Relaxed structures: P4/mmm TiAlN2(001) [rock salt (100)] on Cmce Ga(001)

12 cells of TiAlN2(001) on 6 of Ga(001), with [100] along [1-10]; the film is strained by +1.7% and −2.9% in the plane and +0.8% along its normal. The learned potential PET-MAD placed the film on the substrate, for up to three pairs of terminations. DFT then relaxed up to 6 Å on each side of the interface, with the rest of the substrate held and the rest of the film rigid, and the same atoms of each slab alone.

The interface (36 Al, 72 Ga, 72 N and 36 Ti atoms), relaxed in r2SCAN+rVV10:
216
Lattice="8.7833 0 0 2.4168 11.5346 0 0 0 38.4" pbc="T T F"
Ga 2.13 0.7 6.953
Ga 6.522 0.7 6.953
Ga 4.301 1.877 6.977
Ga 8.693 1.877 6.977
Ga 4.4 4.545 6.953
Ga 8.791 4.545 6.953
Ga 2.179 5.722 6.977
Ga 6.571 5.722 6.977
Ga 2.278 8.39 6.953
Ga 6.669 8.39 6.953
Ga 4.449 9.567 6.977
Ga 8.841 9.567 6.977
Ga 3.241 3.369 8.974
Ga 7.633 3.369 8.974
Ga 5.511 7.214 8.974
Ga 9.902 7.214 8.974
Ga 3.389 11.059 8.974
Ga 7.78 11.059 8.974
Ga 3.269 0.728 9.51
Ga 7.661 0.728 9.51
Ga 1.147 4.573 9.51
Ga 5.538 4.573 9.51
Ga 3.416 8.418 9.51
Ga 7.808 8.418 9.51
Ga 4.509 2.522 11.153
Ga 8.901 2.522 11.153
Ga 2.387 6.367 11.153
Ga 6.778 6.367 11.153
Ga 4.656 10.212 11.153
Ga 9.048 10.212 11.153
Ga 2.15 1.323 11.872
Ga 6.542 1.323 11.872
Ga 4.42 5.168 11.872
Ga 8.812 5.168 11.872
Ga 2.298 9.013 11.872
Ga 6.689 9.013 11.872
Ga 3.285 3.245 13.358
Ga 7.677 3.245 13.358
Ga 5.555 7.09 13.358
Ga 9.946 7.09 13.358
Ga 3.432 10.935 13.358
Ga 7.824 10.935 13.358
Ga 3.394 0.591 14.11
Ga 7.781 0.608 14.102
Ga 1.255 4.395 14.095
Ga 5.624 4.36 14.1
Ga 3.528 8.265 14.075
Ga 7.923 8.256 14.094
Ga 6.765 6.38 15.622
Ga 8.982 10.264 15.621
Ga 2.276 6.503 15.748
Ga 4.612 10.279 15.718
Ga 8.752 2.59 15.831
Ga 4.413 2.617 15.853
Ga 2.064 1.367 16.199
Ga 8.838 5.228 16.209
Ga 4.404 5.355 16.169
Ga 2.28 9.125 16.184
Ga 6.505 1.368 16.304
Ga 6.64 8.984 16.267
Ga 5.574 6.831 18.012
Ga 7.85 10.72 17.964
Ga 3.016 2.629 18.218
Ga 3.171 7.673 18.173
Ga 3.469 10.292 18.2
Ga 3.2 0.129 18.341
Ga 0.821 3.834 18.254
Ga 5.062 4.136 18.293
Ga 9.784 6.336 18.48
Ga 7.756 8.149 18.511
Ga 7.33 2.764 18.606
Ga 7.641 0.16 18.736
Ti 2.912 4.283 20.465
Ti 5.496 10.159 20.748
Ti 3.008 1.455 20.818
Ti 5.802 4.343 20.814
Ti 8.763 4.369 20.817
Ti 2.742 7.204 20.846
Ti 5.685 7.228 20.831
Ti 8.618 7.231 20.843
Ti 2.635 10.095 20.806
Ti 8.469 10.087 20.751
Ti 5.922 1.453 20.927
Ti 8.873 1.478 20.932
N 4.547 0.024 21.044
N 7.461 0.005 21.044
N 1.498 2.901 21.036
N 4.25 5.774 21.015
N 7.217 5.776 20.992
N 7.015 8.704 20.998
N 10.009 8.67 20.994
N 1.582 0.035 21.075
N 4.419 2.884 21.06
N 7.339 2.92 21.101
N 1.391 5.754 21.098
N 4.164 8.655 21.057
Al 1.617 0.009 23.018
Al 4.527 0.008 23.001
Al 1.511 2.925 22.992
Al 4.37 2.934 23
Al 7.33 2.923 23.038
Al 1.391 5.749 23.012
Al 4.26 5.762 22.965
Al 7.212 5.786 22.984
N 5.682 7.214 23.042
N 8.593 7.24 23.042
Al 4.155 8.667 22.997
Al 7.061 8.686 22.975
Al 9.999 8.667 22.984
N 5.549 10.116 23.048
N 8.475 10.098 23.042
Al 9.879 11.525 23.016
N 3.011 1.458 23.072
N 5.945 1.451 23.053
N 8.862 1.461 23.056
N 2.889 4.337 23.099
N 8.739 4.348 23.068
N 5.799 4.357 23.058
N 2.751 7.235 23.063
N 2.616 10.104 23.051
Ti 3.006 1.461 25.138
Ti 5.934 1.455 25.137
Ti 8.865 1.458 25.134
Ti 8.738 4.344 25.138
Ti 5.801 4.352 25.141
Ti 2.752 7.226 25.134
Ti 5.682 7.222 25.127
Ti 8.6 7.233 25.124
Ti 2.618 10.107 25.138
Ti 5.55 10.109 25.141
Ti 8.477 10.104 25.136
N 1.607 0.014 25.168
N 4.535 0.015 25.168
N 7.462 0.014 25.161
N 1.478 2.901 25.177
N 4.41 2.9 25.176
N 7.333 2.902 25.164
Ti 2.886 4.338 25.154
N 1.352 5.787 25.171
N 4.278 5.788 25.181
N 7.208 5.785 25.169
N 4.152 8.667 25.165
N 7.074 8.668 25.169
N 10.005 8.666 25.17
Al 1.606 0.017 27.252
Al 4.534 0.017 27.252
Al 7.462 0.017 27.252
N 3.006 1.459 27.252
N 5.934 1.459 27.252
N 8.862 1.459 27.252
Al 1.478 2.9 27.252
Al 4.406 2.9 27.252
Al 7.334 2.9 27.252
N 2.878 4.342 27.252
N 5.806 4.342 27.252
N 8.734 4.342 27.252
Al 1.351 5.784 27.252
Al 4.278 5.784 27.252
Al 7.206 5.784 27.252
N 2.751 7.226 27.252
N 5.678 7.226 27.252
N 8.606 7.226 27.252
Al 4.151 8.668 27.252
Al 7.078 8.668 27.252
Al 10.006 8.668 27.252
N 2.623 10.11 27.252
N 5.551 10.11 27.252
N 8.479 10.11 27.252
N 1.605 0.017 29.342
N 4.533 0.017 29.342
N 7.461 0.017 29.342
Ti 3.006 1.459 29.346
Ti 5.934 1.459 29.346
Ti 8.862 1.459 29.346
N 1.478 2.9 29.342
N 4.405 2.9 29.342
N 7.333 2.9 29.342
Ti 2.878 4.342 29.346
Ti 5.806 4.342 29.346
Ti 8.734 4.342 29.346
N 1.35 5.784 29.342
N 4.278 5.784 29.342
N 7.205 5.784 29.342
Ti 2.751 7.226 29.346
Ti 5.679 7.226 29.346
Ti 8.606 7.226 29.346
N 4.15 8.668 29.342
N 7.078 8.668 29.342
N 10.005 8.668 29.342
Ti 2.623 10.11 29.346
Ti 5.551 10.11 29.346
Ti 8.479 10.11 29.346
Al 1.606 0.019 31.43
Al 4.534 0.019 31.43
Al 7.462 0.019 31.43
Al 1.478 2.903 31.43
Al 4.406 2.903 31.43
Al 7.334 2.903 31.43
Al 1.351 5.787 31.43
Al 4.278 5.787 31.43
Al 7.206 5.787 31.43
Al 4.151 8.67 31.43
Al 7.078 8.67 31.43
Al 10.006 8.67 31.43
N 3.002 1.46 31.517
N 5.929 1.46 31.517
N 8.857 1.46 31.517
N 2.874 4.344 31.517
N 5.801 4.344 31.517
N 8.729 4.344 31.517
N 2.746 7.228 31.517
N 5.674 7.228 31.517
N 8.601 7.228 31.517
N 2.618 10.111 31.517
N 5.546 10.111 31.517
N 8.474 10.111 31.517

The strained slab of P4/mmm TiAlN2(001) [rock salt (100)] alone (36 Al, 72 N and 36 Ti atoms), relaxed in r2SCAN+rVV10:
144
Lattice="8.7833 0 0 2.4168 11.5346 0 0 0 24" pbc="T T F"
N 1.607 0.014 6.704
N 4.535 0.014 6.704
N 7.462 0.014 6.704
N 1.479 2.898 6.704
N 4.407 2.898 6.704
N 7.335 2.898 6.704
N 1.351 5.781 6.704
N 4.279 5.781 6.704
N 7.207 5.781 6.704
N 4.151 8.665 6.704
N 7.079 8.665 6.704
N 10.007 8.665 6.704
Ti 3.007 1.456 6.753
Ti 5.934 1.456 6.753
Ti 8.863 1.456 6.753
Ti 2.879 4.339 6.753
Ti 5.807 4.34 6.753
Ti 8.735 4.34 6.753
Ti 2.752 7.223 6.753
Ti 5.679 7.223 6.753
Ti 8.607 7.223 6.753
Ti 2.624 10.107 6.753
Ti 5.551 10.107 6.753
Ti 8.479 10.107 6.753
Al 1.607 0.014 8.801
Al 4.535 0.014 8.801
Al 7.463 0.014 8.801
N 3.007 1.456 8.788
N 5.935 1.456 8.788
N 8.863 1.456 8.788
Al 1.479 2.898 8.801
Al 4.407 2.898 8.801
Al 7.335 2.898 8.801
N 2.879 4.34 8.788
N 5.807 4.34 8.788
N 8.735 4.34 8.788
Al 1.352 5.781 8.801
Al 4.279 5.781 8.801
Al 7.207 5.781 8.801
N 2.751 7.223 8.788
N 5.679 7.223 8.788
N 8.607 7.223 8.788
Al 4.152 8.665 8.801
Al 7.08 8.665 8.801
Al 10.007 8.665 8.801
N 2.624 10.107 8.788
N 5.552 10.107 8.788
N 8.479 10.107 8.788
N 1.608 0.014 10.887
N 4.535 0.014 10.887
N 7.463 0.014 10.887
Ti 3.007 1.456 10.9
Ti 5.936 1.456 10.9
Ti 8.863 1.456 10.9
N 1.48 2.897 10.887
N 4.408 2.898 10.887
N 7.335 2.898 10.887
Ti 2.88 4.339 10.9
Ti 5.808 4.339 10.9
Ti 8.736 4.339 10.9
N 1.352 5.781 10.887
N 4.28 5.781 10.887
N 7.208 5.781 10.887
Ti 2.752 7.223 10.9
Ti 5.68 7.223 10.9
Ti 8.608 7.223 10.9
N 4.152 8.665 10.887
N 7.08 8.665 10.887
N 10.008 8.665 10.887
Ti 2.624 10.107 10.9
Ti 5.552 10.107 10.9
Ti 8.48 10.107 10.9
Al 1.608 0.014 12.994
Al 4.536 0.014 12.994
Al 7.464 0.014 12.994
N 3.008 1.456 12.994
N 5.936 1.456 12.994
N 8.864 1.456 12.994
Al 1.48 2.897 12.994
Al 4.408 2.897 12.994
Al 7.336 2.897 12.994
N 2.88 4.339 12.994
N 5.808 4.339 12.994
N 8.736 4.339 12.994
Al 1.353 5.781 12.994
Al 4.28 5.781 12.994
Al 7.208 5.781 12.994
N 2.753 7.223 12.994
N 5.68 7.223 12.994
N 8.608 7.223 12.994
Al 4.153 8.665 12.994
Al 7.08 8.665 12.994
Al 10.008 8.665 12.994
N 2.625 10.107 12.994
N 5.553 10.107 12.994
N 8.48 10.107 12.994
N 1.607 0.014 15.084
N 4.535 0.014 15.084
N 7.463 0.014 15.084
Ti 3.008 1.456 15.088
Ti 5.936 1.456 15.088
Ti 8.864 1.456 15.088
N 1.48 2.897 15.084
N 4.407 2.897 15.084
N 7.335 2.897 15.084
Ti 2.88 4.339 15.088
Ti 5.808 4.339 15.088
Ti 8.736 4.339 15.088
N 1.352 5.781 15.084
N 4.28 5.781 15.084
N 7.207 5.781 15.084
Ti 2.753 7.223 15.088
Ti 5.681 7.223 15.088
Ti 8.608 7.223 15.088
N 4.152 8.665 15.084
N 7.08 8.665 15.084
N 10.007 8.665 15.084
Ti 2.625 10.107 15.088
Ti 5.553 10.107 15.088
Ti 8.48 10.107 15.088
Al 1.608 0.016 17.172
Al 4.536 0.016 17.172
Al 7.463 0.016 17.172
Al 1.48 2.9 17.172
Al 4.408 2.9 17.172
Al 7.336 2.9 17.172
Al 1.352 5.784 17.172
Al 4.28 5.784 17.172
Al 7.208 5.784 17.172
Al 4.152 8.667 17.172
Al 7.08 8.667 17.172
Al 10.008 8.667 17.172
N 3.003 1.457 17.258
N 5.931 1.457 17.258
N 8.859 1.457 17.258
N 2.876 4.341 17.258
N 5.803 4.341 17.258
N 8.731 4.341 17.258
N 2.748 7.224 17.258
N 5.676 7.224 17.258
N 8.603 7.224 17.258
N 2.62 10.108 17.258
N 5.548 10.108 17.258
N 8.476 10.108 17.258

The interface (36 Al, 72 Ga, 72 N and 36 Ti atoms), relaxed in r2SCAN+rVV10:
216
Lattice="8.7833 0 0 2.4168 11.5346 0 0 0 38.4" pbc="T T F"
Ga 2.13 0.7 6.957
Ga 6.522 0.7 6.957
Ga 4.301 1.877 6.981
Ga 8.693 1.877 6.981
Ga 4.4 4.545 6.957
Ga 8.791 4.545 6.957
Ga 2.179 5.722 6.981
Ga 6.571 5.722 6.981
Ga 2.278 8.39 6.957
Ga 6.669 8.39 6.957
Ga 4.449 9.567 6.981
Ga 8.841 9.567 6.981
Ga 3.241 3.369 8.978
Ga 7.633 3.369 8.978
Ga 5.511 7.214 8.978
Ga 9.902 7.214 8.978
Ga 3.389 11.059 8.978
Ga 7.78 11.059 8.978
Ga 3.269 0.728 9.514
Ga 7.661 0.728 9.514
Ga 1.147 4.573 9.514
Ga 5.538 4.573 9.514
Ga 3.416 8.418 9.514
Ga 7.808 8.418 9.514
Ga 4.509 2.522 11.158
Ga 8.901 2.522 11.158
Ga 2.387 6.367 11.158
Ga 6.778 6.367 11.158
Ga 4.656 10.212 11.158
Ga 9.048 10.212 11.158
Ga 2.15 1.323 11.876
Ga 6.542 1.323 11.876
Ga 4.42 5.168 11.876
Ga 8.812 5.168 11.876
Ga 2.298 9.013 11.876
Ga 6.689 9.013 11.876
Ga 3.285 3.245 13.362
Ga 7.677 3.245 13.362
Ga 5.555 7.09 13.362
Ga 9.946 7.09 13.362
Ga 3.432 10.935 13.362
Ga 7.824 10.935 13.362
Ga 3.389 0.579 14.07
Ga 7.774 0.575 14.115
Ga 1.264 4.393 14.085
Ga 5.628 4.368 14.111
Ga 7.914 8.24 14.098
Ga 3.534 8.27 14.082
Ga 6.705 6.389 15.625
Ga 8.951 10.2 15.632
Ga 2.278 6.472 15.705
Ga 4.604 10.344 15.746
Ga 4.437 2.604 15.78
Ga 8.734 2.554 15.831
Ga 8.771 5.215 16.132
Ga 2.12 1.464 16.155
Ga 2.286 9.123 16.182
Ga 6.443 1.278 16.301
Ga 4.37 5.274 16.26
Ga 6.597 8.983 16.279
Ga 5.567 6.772 18.027
Ga 7.854 10.617 18.03
Ga 3.176 0.136 18.211
Ga 3.043 2.768 18.235
Ga 9.569 3.882 18.192
Ga 3.228 7.671 18.185
Ga 3.454 10.269 18.195
Ga 5.271 3.976 18.301
Ga 9.784 6.436 18.266
Ga 7.462 2.568 18.482
Ga 7.708 0.039 18.642
Ga 7.739 8.028 18.588
Al 3.175 1.162 20.672
Al 8.908 4.05 20.777
Al 2.939 6.904 20.812
Al 5.862 6.913 20.763
Al 2.862 9.752 20.772
Al 5.986 4.038 20.903
Al 8.654 9.837 20.9
Al 3.062 4.022 20.952
N 4.436 5.485 21.037
N 7.397 5.48 21.038
Al 8.827 6.901 20.973
N 7.252 8.387 20.98
N 10.182 8.403 21.049
N 10.032 11.284 21.038
Al 0.27 1.158 21.054
Al 6.077 1.171 21.101
N 1.648 2.587 21.066
N 4.6 2.56 21.106
N 7.493 2.605 21.095
N 1.556 5.479 21.07
N 4.369 8.367 21.054
Al 5.723 9.837 21.071
N 7.133 11.246 21.084
N 4.184 11.252 21.105
Ti 1.677 2.591 23.121
Ti 4.558 2.601 23.122
Ti 7.519 2.631 23.131
Ti 1.531 5.48 23.106
Ti 4.473 5.488 23.093
Ti 7.38 5.487 23.095
N 8.794 6.925 23.145
Ti 7.272 8.348 23.113
Ti 4.317 8.354 23.104
Ti 10.2 8.38 23.09
Ti 10.072 11.217 23.129
Ti 4.203 11.258 23.122
Ti 7.108 11.265 23.143
N 0.251 1.162 23.169
N 6.116 1.157 23.191
N 3.058 4.045 23.17
N 5.984 4.045 23.195
N 8.918 4.045 23.241
N 2.933 6.922 23.213
N 5.861 6.924 23.208
N 2.81 9.804 23.24
N 5.731 9.802 23.163
N 8.653 9.809 23.186
N 3.182 1.157 23.297
Al 6.114 1.159 25.248
Al 2.933 6.923 25.246
Al 5.859 6.922 25.246
Al 8.792 6.923 25.248
Al 8.66 9.803 25.248
Al 0.257 1.159 25.254
Al 3.181 1.161 25.275
N 1.654 2.604 25.291
N 4.591 2.608 25.295
N 7.512 2.595 25.288
Al 3.059 4.047 25.254
Al 5.982 4.049 25.252
Al 8.917 4.046 25.254
N 1.534 5.487 25.288
N 4.457 5.479 25.283
N 7.389 5.49 25.282
N 4.34 8.365 25.286
N 7.261 8.366 25.271
N 10.179 8.363 25.283
Al 2.807 9.8 25.258
Al 5.73 9.802 25.252
N 4.197 11.245 25.298
N 7.137 11.239 25.291
N 10.056 11.255 25.278
N 0.259 1.157 27.382
N 3.187 1.157 27.382
N 6.114 1.157 27.382
Ti 1.659 2.599 27.382
Ti 4.587 2.599 27.382
Ti 7.515 2.599 27.382
N 3.059 4.041 27.382
N 5.987 4.041 27.382
N 8.915 4.041 27.382
Ti 1.531 5.483 27.382
Ti 4.459 5.483 27.382
Ti 7.387 5.483 27.382
N 2.931 6.925 27.382
N 5.859 6.925 27.382
N 8.787 6.925 27.382
Ti 4.331 8.366 27.382
Ti 7.259 8.366 27.382
Ti 10.187 8.366 27.382
N 2.804 9.808 27.382
N 5.731 9.808 27.382
N 8.659 9.808 27.382
Ti 4.204 11.25 27.382
Ti 7.131 11.25 27.382
Ti 10.059 11.25 27.382
Al 0.26 1.157 29.471
Al 3.188 1.157 29.471
Al 6.116 1.157 29.471
N 1.657 2.6 29.47
N 4.585 2.6 29.47
N 7.513 2.6 29.47
Al 3.06 4.041 29.471
Al 5.988 4.041 29.471
Al 8.915 4.041 29.471
N 1.529 5.484 29.47
N 4.457 5.484 29.47
N 7.385 5.484 29.47
Al 2.932 6.925 29.471
Al 5.86 6.925 29.471
Al 8.788 6.925 29.471
N 4.329 8.368 29.47
N 7.257 8.368 29.47
N 10.185 8.368 29.47
Al 2.805 9.808 29.471
Al 5.732 9.808 29.471
Al 8.66 9.808 29.471
N 4.202 11.251 29.47
N 7.129 11.251 29.47
N 10.057 11.251 29.47
N 0.257 1.158 31.541
N 3.185 1.158 31.541
N 6.113 1.158 31.541
Ti 1.657 2.599 31.486
Ti 4.585 2.599 31.486
Ti 7.513 2.599 31.486
N 3.057 4.042 31.541
N 5.985 4.042 31.541
N 8.912 4.042 31.541
Ti 1.53 5.483 31.486
Ti 4.457 5.483 31.486
Ti 7.385 5.483 31.486
N 2.929 6.925 31.541
N 5.857 6.925 31.541
N 8.785 6.925 31.541
Ti 4.33 8.366 31.486
Ti 7.258 8.366 31.486
Ti 10.185 8.366 31.486
N 2.801 9.809 31.541
N 5.729 9.809 31.541
N 8.657 9.809 31.541
Ti 4.202 11.25 31.486
Ti 7.13 11.25 31.486
Ti 10.057 11.25 31.486

The strained slab of P4/mmm TiAlN2(001) [rock salt (100)] alone (36 Al, 72 N and 36 Ti atoms), relaxed in r2SCAN+rVV10:
144
Lattice="8.7833 0 0 2.4168 11.5346 0 0 0 24" pbc="T T F"
N 1.663 2.591 6.722
N 4.591 2.59 6.722
N 7.519 2.59 6.722
N 1.536 5.473 6.722
N 4.464 5.475 6.722
N 7.391 5.474 6.722
N 4.336 8.357 6.722
N 7.264 8.358 6.722
N 10.191 8.358 6.722
N 4.208 11.241 6.722
N 7.135 11.242 6.722
N 10.064 11.241 6.722
Al 0.264 1.149 6.828
Al 3.191 1.148 6.828
Al 6.12 1.148 6.828
Al 3.064 4.032 6.828
Al 5.992 4.032 6.828
Al 8.919 4.032 6.828
Al 2.936 6.916 6.828
Al 5.864 6.916 6.828
Al 8.792 6.915 6.828
Al 2.808 9.799 6.828
Al 5.736 9.799 6.828
Al 8.664 9.8 6.828
N 0.264 1.148 8.886
N 3.191 1.148 8.886
N 6.119 1.148 8.886
Ti 1.664 2.59 8.889
Ti 4.591 2.59 8.889
Ti 7.519 2.59 8.889
N 3.064 4.032 8.886
N 5.992 4.032 8.886
N 8.919 4.032 8.886
Ti 1.536 5.474 8.889
Ti 4.464 5.474 8.889
Ti 7.391 5.474 8.889
N 2.936 6.916 8.886
N 5.864 6.916 8.886
N 8.791 6.916 8.886
Ti 4.336 8.357 8.889
Ti 7.264 8.357 8.889
Ti 10.192 8.357 8.889
N 2.808 9.799 8.886
N 5.736 9.799 8.886
N 8.664 9.799 8.886
Ti 4.208 11.241 8.889
Ti 7.136 11.241 8.889
Ti 10.064 11.241 8.889
Al 0.264 1.148 10.991
Al 3.192 1.148 10.991
Al 6.119 1.148 10.991
N 1.664 2.59 11
N 4.592 2.59 11
N 7.519 2.59 11
Al 3.064 4.032 10.991
Al 5.992 4.032 10.991
Al 8.919 4.032 10.99
N 1.536 5.474 11
N 4.464 5.474 11
N 7.392 5.474 11
Al 2.936 6.916 10.991
Al 5.864 6.916 10.991
Al 8.792 6.916 10.991
N 4.336 8.357 11
N 7.264 8.357 11
N 10.192 8.357 11
Al 2.808 9.799 10.991
Al 5.736 9.799 10.991
Al 8.664 9.799 10.991
N 4.208 11.241 11
N 7.136 11.241 11
N 10.064 11.241 11
N 0.264 1.148 13.098
N 3.192 1.148 13.098
N 6.119 1.148 13.098
Ti 1.664 2.59 13.098
Ti 4.592 2.59 13.098
Ti 7.519 2.59 13.098
N 3.064 4.032 13.098
N 5.992 4.032 13.098
N 8.919 4.032 13.098
Ti 1.536 5.474 13.098
Ti 4.464 5.474 13.098
Ti 7.392 5.474 13.098
N 2.936 6.916 13.098
N 5.864 6.916 13.098
N 8.792 6.916 13.098
Ti 4.336 8.357 13.098
Ti 7.264 8.357 13.098
Ti 10.192 8.357 13.098
N 2.808 9.799 13.098
N 5.736 9.799 13.098
N 8.664 9.799 13.098
Ti 4.208 11.241 13.098
Ti 7.136 11.241 13.098
Ti 10.064 11.241 13.098
Al 0.265 1.149 15.186
Al 3.193 1.149 15.186
Al 6.12 1.149 15.186
N 1.662 2.591 15.185
N 4.59 2.591 15.185
N 7.517 2.591 15.185
Al 3.065 4.032 15.186
Al 5.993 4.032 15.186
Al 8.92 4.032 15.186
N 1.534 5.475 15.185
N 4.462 5.475 15.185
N 7.39 5.475 15.185
Al 2.937 6.916 15.186
Al 5.865 6.916 15.186
Al 8.793 6.916 15.186
N 4.334 8.359 15.185
N 7.262 8.359 15.185
N 10.19 8.359 15.185
Al 2.809 9.799 15.186
Al 5.737 9.799 15.186
Al 8.665 9.799 15.186
N 4.207 11.242 15.185
N 7.134 11.242 15.185
N 10.062 11.242 15.185
Ti 1.662 2.59 17.201
Ti 4.59 2.59 17.201
Ti 7.518 2.59 17.201
Ti 1.535 5.474 17.201
Ti 4.462 5.474 17.201
Ti 7.39 5.474 17.201
Ti 4.335 8.357 17.201
Ti 7.262 8.357 17.201
Ti 10.19 8.357 17.201
Ti 4.207 11.241 17.201
Ti 7.135 11.241 17.201
Ti 10.062 11.241 17.201
N 0.262 1.149 17.256
N 3.19 1.149 17.256
N 6.117 1.149 17.256
N 3.062 4.033 17.256
N 5.99 4.033 17.256
N 8.917 4.033 17.256
N 2.934 6.916 17.256
N 5.862 6.916 17.256
N 8.79 6.916 17.256
N 2.806 9.8 17.256
N 5.734 9.8 17.256
N 8.662 9.8 17.256
